Relaxed surfaces of NbTaO5 (Pnma)

Miller indices refer to the conventional cell with roughly a = 12.3 Å, b = 5.7 Å, c = 7.3 Å. A slab's termination, or an adsorbate's site, needn't be the most stable one. Unless it was free, the lattice is the bulk crystal's, which may come from another functional.

A (201) slab (12 Nb, 60 O and 12 Ta atoms), relaxed in r2SCAN:
84
Lattice="5.707 0 0 0 18.8337 0 0 0 28.8678" pbc="T T F"
O 4.234 0.209 6.541
O 4.154 10.341 7.214
O 0.046 2.411 7.786
O 2.743 2.417 7.806
Nb 4.245 1.249 7.878
O 0.061 5.103 7.986
O 2.698 5.109 7.966
Ta 1.386 3.638 8.382
Ta 4.23 5.889 8.662
O 4.236 7.767 8.656
Nb 4.242 9.75 8.803
O 1.408 16.039 9.491
O 4.252 0.275 9.559
O 0.083 10.474 9.607
O 2.803 10.49 9.776
O 1.384 3.402 10.161
O 1.397 13.037 10.184
O 4.212 5.343 10.377
Nb 1.367 11.278 10.808
Ta 1.41 14.914 10.809
Ta 4.279 0.462 11.432
O 0.102 1.401 11.82
O 2.836 1.536 11.846
O 2.935 15.263 11.824
O 1.336 9.479 11.897
O 5.616 15.3 11.858
O 5.604 11.785 12.117
Nb 1.411 2.917 12.224
O 5.706 6.819 12.166
O 3.008 7.022 12.191
O 2.657 11.835 12.289
O 5.583 4.071 12.388
O 2.725 4.268 12.41
Nb 4.266 5.433 12.398
O 4.234 17.73 12.391
Ta 1.439 7.849 12.678
Ta 4.195 12.173 13.221
Nb 4.264 15.849 13.19
O 4.258 13.901 13.794
O 1.405 2.53 14.098
O 4.267 5.617 14.325
O 2.793 16.212 14.412
O 1.413 8.006 14.542
O 5.647 16.245 14.455
O 4.259 11.093 14.77
O 1.405 18.556 15.074
Ta 1.342 1.45 15.647
Nb 1.41 16.608 15.678
Ta 4.293 5.775 16.19
Nb 1.413 8.191 16.47
O 5.578 9.355 16.458
O 2.729 9.552 16.48
O 1.38 14.726 16.476
O 5.51 1.788 16.579
Nb 4.264 10.706 16.644
O 0.154 6.602 16.677
O 2.852 6.805 16.702
O 2.75 1.839 16.751
O 4.189 4.144 16.971
O 5.69 12.087 17.022
O 2.955 12.222 17.048
O 0.082 17.194 17.044
O 2.763 17.157 17.01
Ta 1.426 13.161 17.436
Nb 4.22 2.346 18.059
Ta 4.264 17.543 18.059
O 1.359 8.28 18.491
O 4.25 0.586 18.684
O 4.238 10.221 18.706
O 5.656 3.133 19.092
O 2.937 3.15 19.261
O 1.399 13.348 19.309
O 4.262 16.418 19.377
Nb 1.388 3.873 20.065
O 1.382 5.856 20.212
Ta 1.377 7.735 20.206
Ta 4.24 9.986 20.486
O 2.914 8.52 20.882
O 5.552 8.514 20.902
Nb 1.392 12.375 20.99
O 2.899 11.213 21.082
O 5.596 11.206 21.062
O 1.301 3.283 21.654
O 1.381 13.414 22.327

A (201) slab (12 Nb, 60 O and 12 Ta atoms), relaxed in r2SCAN with the first 38 atoms held:
84
Lattice="5.707 0 0 0 18.8337 0 0 0 30.0387" pbc="T T F"
Ta 4.28 12.107 11.659
O 4.28 13.932 11.967
O 1.427 2.434 12.106
O 4.28 5.165 12.526
O 0 16.228 12.691
O 2.854 16.228 12.691
O 1.427 8.458 12.857
O 4.28 11.189 13.277
O 1.427 18.525 13.416
Ta 1.427 1.517 13.724
Nb 1.427 16.597 13.904
Ta 4.28 5.742 14.286
O 0.063 6.759 14.588
O 2.791 6.759 14.588
O 1.427 14.754 14.605
O 2.916 1.967 14.685
O 5.645 1.967 14.685
Nb 1.427 8.262 14.835
O 0 9.516 15.019
O 2.854 9.516 15.019
Nb 4.28 10.771 15.204
O 4.28 4.278 15.434
O 0.063 17.066 15.354
O 2.791 17.066 15.354
O 2.916 12.274 15.451
O 5.645 12.274 15.451
Ta 1.427 13.291 15.753
Nb 4.28 2.435 16.134
Ta 4.28 17.516 16.315
O 4.28 0.508 16.623
O 1.427 7.844 16.762
O 4.28 10.575 17.182
O 0 2.804 17.347
O 2.854 2.804 17.347
O 1.427 13.867 17.513
O 4.28 16.598 17.933
O 1.427 5.1 18.072
Ta 1.427 6.926 18.38
O 1.431 15.963 7.538
O 1.219 10.608 7.785
O 4.281 18.57 7.997
O 1.442 13.185 8.735
Ta 1.426 15.08 9.018
Nb 1.422 11.37 9.293
Ta 4.287 0.427 9.564
O 0.113 1.603 9.711
O 2.756 1.603 9.723
O 5.608 15.535 10.028
O 2.941 15.551 10.036
O 0.003 4.244 10.143
O 2.85 4.248 10.139
O 1.432 9.382 10.115
Nb 1.432 2.829 10.273
O 3.042 11.54 10.429
Nb 4.283 5.388 10.669
O 2.958 6.881 10.659
O 5.604 6.88 10.657
O 0.075 11.667 10.721
O 4.289 17.89 10.852
Ta 1.429 7.887 11.071
Nb 4.28 15.951 11.358
Nb 1.427 3.082 18.68
Ta 4.282 11.146 18.968
O 1.435 1.142 19.187
O 2.929 7.366 19.318
O 0.105 12.152 19.38
O 2.751 12.153 19.382
Nb 1.43 13.644 19.37
O 0.188 7.493 19.61
Nb 4.286 16.204 19.765
O 4.285 9.65 19.924
O 2.857 14.789 19.895
O 5.704 14.785 19.9
O 0.087 3.482 20.003
O 2.754 3.497 20.011
O 2.967 17.43 20.328
O 5.61 17.43 20.315
Ta 1.434 18.606 20.475
Nb 4.275 7.662 20.745
Ta 4.28 3.953 21.02
O 4.295 5.848 21.304
O 1.428 0.462 22.041
O 4.073 8.425 22.254
O 4.285 3.069 22.5

A (100) slab (4 Nb, 20 O and 4 Ta atoms), relaxed in r2SCAN:
28
Lattice="5.707 0 0 0 7.1373 0 0 0 28.5057" pbc="T T F"
O 1.427 3.529 7.612
Ta 1.427 3.943 9.281
O 2.974 4.953 9.713
O 5.586 4.953 9.713
O 1.427 2.352 10.339
Nb 4.28 5.873 10.782
O 2.904 0.073 11.074
O 5.657 0.073 11.074
Nb 1.427 1.068 11.744
O 4.28 4.867 12.361
O 0.061 2.249 12.798
O 2.793 2.249 12.798
Ta 4.28 3.18 13.276
O 1.427 7.029 13.419
O 4.28 3.46 15.087
Ta 1.427 6.748 15.23
O 2.914 5.817 15.707
O 5.646 5.817 15.707
O 1.427 1.298 16.145
Nb 4.28 4.637 16.762
O 0.05 3.642 17.431
O 2.803 3.642 17.431
Nb 1.427 2.304 17.724
O 4.28 5.92 18.167
O 0.121 1.384 18.793
O 2.733 1.384 18.793
Ta 4.28 0.375 19.225
O 4.28 7.097 20.893
